Relaxed structures from a DFT study of these cases:
- an O vacancy with added F near the interface of amorphous HfO2 on amorphous Al2O3
- an O vacancy near the interface of amorphous HfO2 on amorphous Al2O3

They can include metastable forms and reference structures, such as a clean host or a free molecule. Learned potentials proposed many of the starting structures, and made any amorphous part.

A periodic cell (Al52FHf40O158, charge -1), relaxed in r2SCAN:
251
Lattice="11 0 0 0 11 0 0 0 23.3476" pbc="T T T"
Al 3.268 7.328 0.026
Al 1.604 1.973 0.07
O 0.752 4.615 0.212
Hf 10.928 6.626 0.219
Hf 4.801 2.299 0.44
O 2.407 0.455 0.476
Hf 1.299 9.774 0.53
O 3.693 5.648 0.604
O 7.003 7.255 0.596
Hf 8.233 1.75 0.75
O 9.725 3.002 0.684
Hf 4.553 10.069 0.989
Hf 8.012 8.937 1.101
O 1.648 7.804 1.166
O 9.908 8.169 1.221
O 4.4 7.932 1.366
O 8.58 10.937 1.491
O 7.398 5.023 1.608
O 1.159 2.16 1.8
Hf 5.355 5.897 1.845
O 5.06 3.785 1.936
O 6.29 9.846 1.892
O 4.471 1.111 1.996
O 10.074 5.639 2.027
Hf 0.055 3.889 2.252
O 3.15 9.974 2.429
O 0.614 10.15 2.396
O 7.088 1.787 2.556
Hf 2.401 0.878 2.827
O 1.608 4.593 3.135
Hf 2.883 8.014 3.061
Hf 10.608 8.504 3.151
O 8.425 9.088 3.216
Hf 8.411 5.316 3.327
O 3.911 6.321 3.352
Hf 7.409 10.953 3.421
O 6.598 6.529 3.507
O 9.569 3.559 3.63
Hf 5.387 2.705 3.662
O 1.133 7.362 3.721
O 3.581 1.891 4.159
O 9.424 7.016 4.188
O 7.096 3.979 4.345
O 9.032 0.622 4.48
O 1.352 0.939 4.522
O 4.567 4.269 4.644
Hf 2.68 5.171 4.673
Hf 7.483 7.964 4.762
O 3.305 8.721 4.844
O 6.412 9.798 4.804
O 10.749 9.223 5.034
O 6.525 1.554 5.108
Hf 8.438 2.554 5.088
Hf 10.822 0.159 5.504
O 1.973 3.523 5.609
Hf 5.741 5.588 5.702
O 7.766 6.054 5.76
O 5.79 7.619 5.913
O 1.352 6.073 6.044
O 4.246 0.307 6.092
O 10.079 5.095 6.125
Hf 10.565 7.201 6.054
Hf 4.683 9.321 6.052
Hf 2.697 1.653 6.18
O 10.332 2.132 6.212
O 8.606 8.596 6.264
O 3.83 5.962 6.457
O 1.465 0.037 6.858
O 8.11 3.198 6.94
O 4.42 2.851 7.038
Hf 0.654 4.138 7.013
Hf 5.709 1.264 7.223
O 0.95 8.235 7.307
O 9.941 10.655 7.413
O 7.78 0.845 7.477
Hf 8.458 5.134 7.496
O 6.298 5.034 7.569
Hf 7.956 9.854 7.582
Hf 2.559 6.982 7.697
O 5.917 10.155 7.724
O 9.654 6.921 7.849
O 3.712 8.729 7.837
O 1.626 2.445 7.861
Hf 9.47 1.801 8.107
O 10.099 3.816 8.424
O 1.517 5.338 8.404
Hf 0.677 9.956 8.382
O 3.854 0.806 8.645
Hf 4.956 4.001 8.712
O 6.042 2.3 9
O 4.156 5.885 9.309
O 0.019 0.825 9.393
O 8.441 9.249 9.359
Hf 4.291 9.957 9.433
O 8.413 5.491 9.541
Hf 2.22 1.678 9.656
O 3.221 3.518 9.7
O 2.144 10.359 9.768
O 2.276 7.322 9.905
Hf 9.491 7.327 9.852
O 0.04 8.676 9.916
O 8.898 2.181 10.002
O 5.813 8.461 9.984
Hf 2.208 5.229 10.294
O 0.846 3.735 10.539
Hf 9.63 4.049 10.515
O 5.85 10.932 10.452
O 5.636 3.947 10.819
Hf 4.556 7.149 10.85
Hf 5.634 1.858 11.008
O 10.603 6.022 10.974
Hf 7.272 9.592 11.04
O 3.664 8.967 11.238
Hf 10.193 0.855 11.334
O 3.731 1.478 11.282
Hf 1.545 8.906 11.379
O 8.43 7.855 11.466
O 1.3 1.427 11.626
O 8.231 0.288 11.753
O 8.267 4.386 12.001
Al 6.55 4.759 12.032
O 3.229 5.953 11.98
O 6.182 6.494 11.959
O 10.206 2.729 12.12
O 10.97 10.093 12.093
Al 0.916 3.172 12.234
Al 10.792 6.251 12.748
Al 2.76 1.194 12.78
O 6.41 1.991 12.837
O 1.136 7.442 12.818
Al 7.535 7.288 12.934
O 6.873 9.048 12.946
O 0.719 4.779 13.078
O 2.111 10.403 13.189
Al 8.076 1.301 13.354
O 2.27 2.893 13.377
O 9.114 6.281 13.498
O 9.853 0.729 13.633
Al 2.763 6.568 13.62
O 4.208 0.59 13.729
O 6.644 4.648 13.802
Al 8.41 4.499 13.93
Al 0.34 10.633 13.877
O 3.518 8.168 13.99
O 8.645 2.77 14.285
Al 3.518 9.963 14.267
O 4.404 5.888 14.373
O 7.099 0.371 14.544
Al 5.578 1.381 14.506
Al 6.896 9.621 14.619
Al 1.575 4.026 14.704
O 6.796 7.277 14.684
O 0.908 1.132 14.9
Al 10.252 2.072 14.887
Al 5.425 4.672 15.047
Al 4.93 7.517 14.962
O 2.01 5.778 15.08
O 5.214 9.445 15.188
O 10.823 9.61 15.216
O 5.166 2.95 15.256
O 10.849 3.771 15.282
O 8.255 9.098 15.593
O 8.431 5.155 15.738
O 3.025 10.635 15.85
Al 8.232 7.244 15.866
O 2.375 3.093 16.031
O 10.003 7.008 16.123
Al 2.182 1.196 16.155
O 9.688 1.164 16.294
Al 9.315 10.358 16.348
Al 10.232 5.132 16.366
O 5.278 0.856 16.513
Al 0.023 8.414 16.513
O 4.479 7.3 16.63
O 5.854 4.859 16.83
Al 2.231 6.235 16.825
Al 4.589 10.247 16.783
Al 5.467 2.518 16.999
O 7.233 2.808 17.207
O 1.588 7.877 17.165
Al 7.635 4.599 17.266
O 0.696 5.459 17.287
Al 8.503 1.643 17.477
O 7.403 7.066 17.461
O 8.013 10.982 17.545
O 10.169 9.519 17.647
O 2.592 1.529 17.84
Al 2.565 3.365 17.797
Al 5.7 7.697 17.789
O 5.886 9.451 17.827
O 9.555 4.295 17.871
O 3.201 5.186 17.896
F 3.594 9.368 17.978
O 4.452 3.161 18.36
Al 4.927 5.011 18.417
O 1.496 10.411 18.36
Al 1.981 8.788 18.666
Al 7.184 10.138 18.79
O 1.163 3.569 18.9
Al 0.104 5.031 18.93
O 7.528 4.975 19.026
O 9.024 2.046 19.069
O 5.375 6.642 19.164
Al 10.83 10.378 19.166
Al 7.932 6.784 19.257
Al 2.304 0.645 19.387
O 9.662 6.487 19.368
Al 8.807 3.776 19.563
O 7.691 8.64 19.561
O 0.453 8.824 19.797
O 0.519 0.905 19.895
O 6.692 0.416 20.031
O 1.042 6.158 19.957
O 2.906 7.995 19.96
O 9.285 10.662 20.184
O 5.267 4.474 20.258
O 2.593 2.135 20.405
Al 0.792 2.574 20.352
Al 10.793 7.357 20.361
O 3.658 10.708 20.397
Al 8.267 1.256 20.483
Al 3.875 3.285 20.463
O 10.332 3.948 20.571
Al 2.569 6.407 20.78
O 7.817 3.028 20.865
Al 5.6 6.094 21.017
Al 5.222 0.313 21.132
O 7.231 6.83 21.08
Al 3.873 8.963 21.089
O 2.94 4.661 21.192
Al 7.149 8.582 21.239
O 5.59 9.378 21.329
O 5.024 2.264 21.398
Al 6.353 3.488 21.603
O 4.255 7.055 21.713
Al 9.473 10.441 21.921
O 10.428 7.638 22.02
O 8.624 0.976 22.238
O 0.523 2.486 22.157
O 1.873 6.541 22.449
O 8.189 9.322 22.447
Al 10.334 3.841 22.495
O 6.209 5.049 22.471
O 10.979 10.422 22.704
O 9.313 5.332 22.776
O 3.161 9.122 22.799
O 5.185 0.371 22.945
Al 2.5 4.774 22.957
O 6.69 2.687 23.252
O 3.004 3.066 23.299
Al 7.667 5.701 23.298

A periodic cell (Al52FHf40O158, net moment 1 μB), relaxed in r2SCAN:
251
Lattice="11 0 0 0 11 0 0 0 23.3476" pbc="T T T"
Al 1.589 1.936 0.047
Al 3.28 7.308 0.029
O 0.76 4.576 0.18
Hf 10.949 6.605 0.232
Hf 4.789 2.288 0.437
O 2.416 0.431 0.468
Hf 1.305 9.75 0.527
O 3.712 5.623 0.588
O 7.03 7.225 0.625
O 9.729 2.994 0.668
Hf 8.217 1.765 0.777
Hf 4.562 10.056 0.992
Hf 8.018 8.915 1.116
O 1.669 7.78 1.157
O 9.928 8.162 1.223
O 4.412 7.914 1.361
O 8.575 10.935 1.48
O 7.412 4.982 1.633
O 1.146 2.134 1.775
Hf 5.363 5.88 1.847
O 5.054 3.77 1.928
O 6.296 9.829 1.895
O 4.471 1.101 1.994
O 10.086 5.622 2.022
Hf 0.055 3.864 2.248
O 3.164 9.96 2.432
O 0.637 10.135 2.393
O 7.084 1.783 2.57
Hf 2.388 0.858 2.815
O 1.618 4.574 3.109
Hf 2.893 8.003 3.062
Hf 10.618 8.494 3.159
O 8.433 9.085 3.217
O 3.919 6.31 3.349
Hf 8.421 5.306 3.353
Hf 7.405 10.941 3.42
O 6.6 6.517 3.508
O 9.569 3.543 3.631
Hf 5.372 2.693 3.657
O 1.142 7.343 3.707
O 3.566 1.878 4.147
O 9.435 7.014 4.185
O 7.089 3.971 4.351
O 9.021 0.61 4.483
O 1.332 0.935 4.507
O 4.556 4.258 4.626
Hf 2.667 5.164 4.659
Hf 7.485 7.961 4.761
O 6.406 9.792 4.8
O 3.299 8.697 4.853
O 10.758 9.215 5.038
O 6.507 1.549 5.112
Hf 8.429 2.542 5.088
Hf 10.813 0.156 5.505
O 1.949 3.521 5.59
Hf 5.743 5.583 5.665
O 7.775 6.045 5.735
O 5.787 7.609 5.903
O 1.358 6.075 6.042
Hf 4.68 9.312 6.05
O 4.225 0.296 6.091
O 10.082 5.099 6.125
Hf 10.568 7.202 6.063
Hf 2.681 1.654 6.153
O 10.325 2.127 6.21
O 8.602 8.595 6.263
O 3.836 5.921 6.466
O 1.459 0.039 6.852
O 8.111 3.2 6.935
O 4.394 2.845 7.004
Hf 0.649 4.136 7.012
Hf 5.699 1.264 7.188
O 0.954 8.229 7.313
O 9.935 10.653 7.418
O 7.771 0.844 7.46
O 6.303 5.045 7.541
Hf 8.456 5.135 7.491
Hf 7.952 9.854 7.582
Hf 2.568 6.969 7.692
O 5.91 10.154 7.715
O 3.714 8.721 7.839
O 1.63 2.446 7.85
O 9.647 6.925 7.852
Hf 9.455 1.806 8.102
O 10.093 3.817 8.425
O 1.509 5.338 8.404
Hf 0.677 9.951 8.372
Hf 4.923 4.041 8.645
O 3.881 0.819 8.671
O 6.042 2.353 8.931
O 4.133 5.911 9.284
O 0.022 0.834 9.383
O 8.431 9.251 9.363
Hf 4.299 9.954 9.425
O 8.404 5.493 9.538
Hf 2.221 1.679 9.642
O 3.218 3.525 9.69
O 2.146 10.359 9.757
O 2.252 7.322 9.917
Hf 9.476 7.331 9.854
O 0.025 8.688 9.917
O 8.875 2.18 9.996
O 5.813 8.464 9.994
Hf 2.196 5.231 10.294
O 5.872 10.949 10.433
O 0.827 3.751 10.548
Hf 9.609 4.049 10.514
O 5.632 3.989 10.771
Hf 4.553 7.147 10.849
Hf 5.606 1.893 10.883
O 10.58 6.031 10.986
Hf 7.272 9.598 11.047
O 3.662 8.966 11.23
Hf 10.215 0.838 11.31
O 3.727 1.497 11.272
Hf 1.545 8.894 11.361
O 8.412 7.861 11.474
O 1.298 1.434 11.617
O 8.268 0.264 11.764
O 8.258 4.411 12.016
Al 6.531 4.755 12.028
O 3.225 5.953 11.982
O 6.164 6.495 11.986
O 10.186 2.708 12.11
O 10.993 10.098 12.105
Al 0.894 3.174 12.235
O 6.469 2.051 12.698
Al 2.752 1.203 12.76
Al 10.771 6.261 12.755
O 1.132 7.444 12.82
Al 7.516 7.304 12.942
O 6.857 9.066 12.965
O 0.683 4.776 13.092
O 2.131 10.433 13.219
Al 8.135 1.316 13.319
O 2.26 2.903 13.373
O 9.088 6.303 13.521
Al 2.752 6.586 13.611
O 4.235 0.624 13.695
O 9.863 0.726 13.66
O 6.598 4.585 13.811
Al 8.381 4.506 13.936
Al 0.355 10.645 13.885
O 3.541 8.178 13.984
Al 5.631 1.52 14.212
O 8.651 2.78 14.281
Al 3.554 9.991 14.276
O 4.383 5.848 14.4
O 7.048 0.45 14.51
Al 6.87 9.689 14.619
Al 1.563 4.061 14.692
O 6.768 7.256 14.693
O 0.909 1.154 14.92
Al 10.254 2.08 14.907
Al 4.922 7.492 14.957
Al 5.389 4.609 15.074
O 1.984 5.82 15.071
O 5.209 9.48 15.22
O 10.821 9.617 15.223
O 5.207 2.833 15.32
O 10.859 3.771 15.31
O 8.23 9.124 15.579
O 8.422 5.146 15.743
Al 8.212 7.247 15.845
O 3.074 10.717 15.851
O 2.419 3.149 16.009
Al 2.219 1.274 16.118
O 9.979 7.017 16.129
O 9.669 1.167 16.304
Al 9.315 10.364 16.339
Al 10.232 5.138 16.37
Al 0.011 8.404 16.499
O 4.393 7.295 16.62
O 5.825 4.84 16.846
Al 2.264 6.281 16.811
Al 4.581 10.246 16.841
O 5.273 0.786 17.104
Al 5.484 2.457 17.102
O 1.572 7.918 17.187
O 7.245 2.824 17.269
Al 7.622 4.621 17.277
O 0.709 5.497 17.277
O 7.387 7.037 17.447
Al 8.495 1.63 17.504
O 10.191 9.535 17.643
O 8.022 10.958 17.563
O 2.54 1.574 17.829
Al 2.55 3.415 17.783
Al 5.667 7.616 17.761
O 5.825 9.342 17.848
O 9.576 4.312 17.885
O 3.188 5.206 17.9
F 3.495 9.423 17.993
O 4.407 3.184 18.421
Al 4.905 4.999 18.441
O 1.522 10.484 18.417
Al 1.95 8.766 18.719
Al 7.079 10.144 18.748
O 1.145 3.575 18.881
Al 0.104 5.06 18.914
O 7.552 4.997 19.036
O 9.076 2.021 19.088
O 5.337 6.62 19.161
Al 7.955 6.812 19.248
Al 10.7 10.319 19.198
Al 2.481 0.678 19.387
O 9.687 6.519 19.363
O 7.734 8.693 19.529
Al 8.818 3.772 19.555
O 0.45 8.832 19.786
O 0.582 0.784 19.858
O 1.062 6.171 19.949
O 6.708 0.408 20.035
O 2.905 8.007 19.984
Al 0.803 2.578 20.314
O 5.301 4.471 20.28
O 9.312 10.685 20.269
O 2.59 2.139 20.404
Al 3.903 3.28 20.434
Al 10.812 7.351 20.388
O 3.704 10.713 20.389
Al 8.261 1.256 20.5
O 10.345 3.943 20.567
O 7.816 3.022 20.846
Al 2.594 6.394 20.781
Al 5.635 6.096 21.02
O 7.241 6.867 21.028
Al 5.259 0.315 21.148
Al 3.909 8.943 21.106
O 2.952 4.645 21.168
Al 7.185 8.612 21.206
O 5.615 9.381 21.323
O 5.033 2.252 21.384
Al 6.362 3.492 21.606
O 4.274 7.048 21.706
O 10.479 7.659 22.041
Al 9.457 10.469 22.009
O 0.501 2.415 22.103
O 8.586 0.99 22.263
O 1.891 6.514 22.445
Al 10.34 3.823 22.482
O 6.262 5.065 22.466
O 8.196 9.31 22.462
O 10.992 10.465 22.724
O 9.333 5.333 22.768
O 3.176 9.109 22.795
Al 2.513 4.751 22.942
O 5.199 0.364 22.951
O 6.678 2.693 23.253
O 2.989 3.034 23.271
Al 7.7 5.67 23.345

A periodic cell (Al52FHf40O158, charge +1), relaxed in r2SCAN:
251
Lattice="11 0 0 0 11 0 0 0 23.3476" pbc="T T T"
Al 1.611 1.964 0.022
Al 3.255 7.323 0.055
O 0.751 4.58 0.176
Hf 10.906 6.607 0.247
O 2.432 0.459 0.422
Hf 4.815 2.273 0.472
O 7.004 7.24 0.534
Hf 1.323 9.782 0.532
O 3.67 5.642 0.615
O 9.77 2.972 0.673
Hf 8.237 1.767 0.816
Hf 4.57 10.048 1.033
O 1.639 7.804 1.155
O 9.875 8.133 1.237
Hf 7.984 8.911 1.155
O 4.405 7.911 1.385
O 8.554 10.918 1.456
O 7.388 5.005 1.616
O 1.202 2.176 1.756
O 5.041 3.763 1.926
Hf 5.345 5.891 1.867
O 4.468 1.072 2.008
O 10.074 5.608 2.001
O 6.273 9.801 1.987
Hf 0.058 3.867 2.258
O 0.57 10.182 2.349
O 3.089 9.96 2.391
O 7.072 1.782 2.562
Hf 2.396 0.884 2.818
O 1.611 4.611 3.106
Hf 2.883 8.007 3.081
Hf 10.603 8.536 3.153
O 8.434 9.112 3.24
Hf 8.413 5.319 3.341
O 3.916 6.314 3.363
O 6.613 6.556 3.47
Hf 7.394 10.957 3.469
O 9.565 3.547 3.617
Hf 5.385 2.704 3.678
O 1.125 7.385 3.717
O 3.575 1.894 4.148
O 9.431 7.018 4.162
O 7.092 3.981 4.337
O 9.038 0.637 4.462
O 1.341 0.951 4.496
O 4.568 4.268 4.636
Hf 2.674 5.155 4.67
Hf 7.493 7.96 4.772
O 3.325 8.746 4.83
O 6.469 9.816 4.898
O 10.747 9.24 5.027
O 6.528 1.546 5.087
Hf 8.439 2.561 5.088
Hf 10.821 0.175 5.496
O 1.956 3.513 5.583
Hf 5.735 5.587 5.699
O 7.766 6.044 5.725
O 5.787 7.614 5.896
O 1.352 6.066 6.03
Hf 10.569 7.201 6.039
O 4.25 0.306 6.076
O 10.072 5.088 6.092
Hf 4.687 9.322 6.076
Hf 2.7 1.657 6.17
O 10.327 2.143 6.202
O 8.634 8.561 6.271
O 3.826 5.953 6.449
O 1.466 0.047 6.837
O 8.097 3.202 6.935
O 4.419 2.856 7.015
Hf 0.646 4.14 6.996
Hf 5.705 1.263 7.214
O 0.956 8.237 7.282
O 7.774 0.845 7.443
O 9.934 10.659 7.396
Hf 8.462 5.137 7.483
Hf 7.949 9.853 7.548
O 6.301 5.052 7.561
Hf 2.555 6.977 7.686
O 5.907 10.161 7.739
O 1.631 2.456 7.842
O 9.677 6.897 7.838
O 3.708 8.727 7.837
Hf 9.456 1.806 8.09
O 10.094 3.823 8.403
O 1.509 5.341 8.393
Hf 0.675 9.959 8.351
O 3.854 0.814 8.63
Hf 4.948 4.019 8.687
O 6.041 2.315 8.973
O 4.14 5.899 9.285
O 8.424 9.243 9.329
O 0.018 0.837 9.361
Hf 4.291 9.966 9.43
O 8.41 5.497 9.528
Hf 2.221 1.687 9.629
O 3.22 3.526 9.688
Hf 9.484 7.332 9.83
O 2.138 10.36 9.752
O 2.261 7.329 9.901
O 0.03 8.685 9.88
O 8.89 2.193 9.982
O 5.806 8.471 9.977
Hf 2.202 5.235 10.279
O 0.835 3.751 10.528
Hf 9.637 4.06 10.489
O 5.846 10.939 10.452
O 5.65 3.971 10.786
Hf 4.554 7.154 10.831
Hf 5.637 1.876 10.961
O 10.608 6.04 10.961
Hf 7.274 9.594 11.019
O 3.655 8.968 11.238
Hf 10.192 0.862 11.283
O 3.738 1.494 11.26
Hf 1.534 8.901 11.328
O 8.431 7.86 11.453
O 1.297 1.442 11.596
O 8.238 0.292 11.715
O 6.18 6.515 11.944
O 8.292 4.42 11.986
Al 6.573 4.785 11.989
O 3.233 5.955 11.972
O 10.193 2.724 12.1
O 10.954 10.096 12.055
Al 0.9 3.177 12.217
Al 2.757 1.216 12.734
Al 10.796 6.267 12.729
O 6.428 2.021 12.79
O 1.148 7.452 12.818
Al 7.534 7.297 12.921
O 6.883 9.05 12.943
O 0.698 4.779 13.076
O 2.087 10.438 13.149
Al 8.093 1.316 13.301
O 2.254 2.89 13.37
O 9.125 6.315 13.511
O 9.836 0.733 13.62
Al 2.763 6.59 13.592
O 4.201 0.597 13.715
O 6.677 4.714 13.77
Al 0.315 10.648 13.812
Al 8.434 4.525 13.895
O 3.516 8.201 13.991
Al 3.476 9.977 14.179
O 8.637 2.794 14.263
Al 5.612 1.425 14.4
O 4.416 5.943 14.375
O 7.116 0.377 14.478
Al 6.93 9.632 14.604
Al 1.568 4.027 14.681
O 6.792 7.317 14.713
O 0.866 1.137 14.879
Al 10.224 2.086 14.865
Al 5.453 4.724 14.996
Al 4.919 7.563 14.967
O 5.186 3.005 15.149
O 2.03 5.771 15.056
O 5.248 9.464 15.227
O 10.827 9.606 15.159
O 10.852 3.772 15.287
O 8.271 9.122 15.635
O 8.453 5.194 15.741
O 2.957 10.626 15.804
Al 8.241 7.251 15.866
O 2.375 3.07 16.022
Al 2.15 1.239 16.079
O 10.014 7.05 16.169
O 5.37 0.924 16.349
O 9.651 1.171 16.279
Al 9.367 10.378 16.315
Al 10.254 5.141 16.359
Al 0.089 8.427 16.434
O 4.381 7.342 16.638
Al 4.535 10.452 16.573
O 5.878 4.864 16.807
Al 2.3 6.201 16.788
Al 5.525 2.578 16.868
O 7.275 2.799 17.188
Al 7.666 4.581 17.244
O 1.63 7.873 17.161
O 0.728 5.476 17.266
Al 8.507 1.613 17.509
O 7.396 7.097 17.484
O 10.419 9.684 17.603
O 8.07 10.918 17.634
O 2.558 1.396 17.802
Al 2.624 3.291 17.788
Al 5.657 7.524 17.776
O 9.585 4.294 17.864
O 3.215 5.133 17.884
O 5.936 9.285 18.079
O 4.481 3.084 18.206
O 4.562 9.812 18.21
Al 4.919 4.88 18.425
F 2.192 10.062 18.473
Al 1.786 8.411 18.826
O 1.185 3.53 18.855
Al 0.16 5.026 18.903
O 7.534 4.959 19.001
Al 7.312 10.143 18.973
O 9.069 2.035 19.099
O 5.323 6.527 19.158
Al 10.646 10.379 19.245
Al 7.958 6.759 19.261
Al 2.507 0.591 19.422
O 9.69 6.449 19.367
Al 8.845 3.801 19.548
O 7.872 8.626 19.64
O 0.683 0.737 19.673
O 1.125 6.333 19.814
O 0.378 8.865 19.792
O 2.991 8.005 19.972
O 6.722 0.451 20.087
Al 0.796 2.485 20.259
O 5.21 4.378 20.269
O 9.247 10.707 20.268
O 2.608 2.12 20.358
Al 10.744 7.346 20.397
Al 8.265 1.325 20.547
O 10.392 3.969 20.529
O 3.685 10.736 20.555
Al 3.818 3.277 20.698
Al 2.614 6.42 20.815
O 7.846 3.074 20.869
Al 5.592 6.033 21.001
O 7.215 6.776 21.015
Al 3.932 8.966 21.126
Al 5.283 0.29 21.211
O 2.857 4.672 21.203
Al 7.199 8.505 21.297
O 5.657 9.345 21.276
O 5.03 2.225 21.477
Al 6.372 3.455 21.637
O 4.265 7.011 21.715
O 10.388 7.612 22.031
Al 9.434 10.472 22.041
O 0.512 2.402 22.067
O 8.631 1.024 22.277
O 1.852 6.558 22.438
Al 10.351 3.808 22.475
O 6.211 5.025 22.452
O 8.181 9.319 22.493
O 0.014 10.383 22.645
O 9.307 5.291 22.756
O 3.208 9.1 22.812
O 5.293 0.319 23.004
Al 2.48 4.779 22.985
O 3.029 3.051 23.205
O 6.706 2.682 23.273
Al 7.668 5.657 23.316
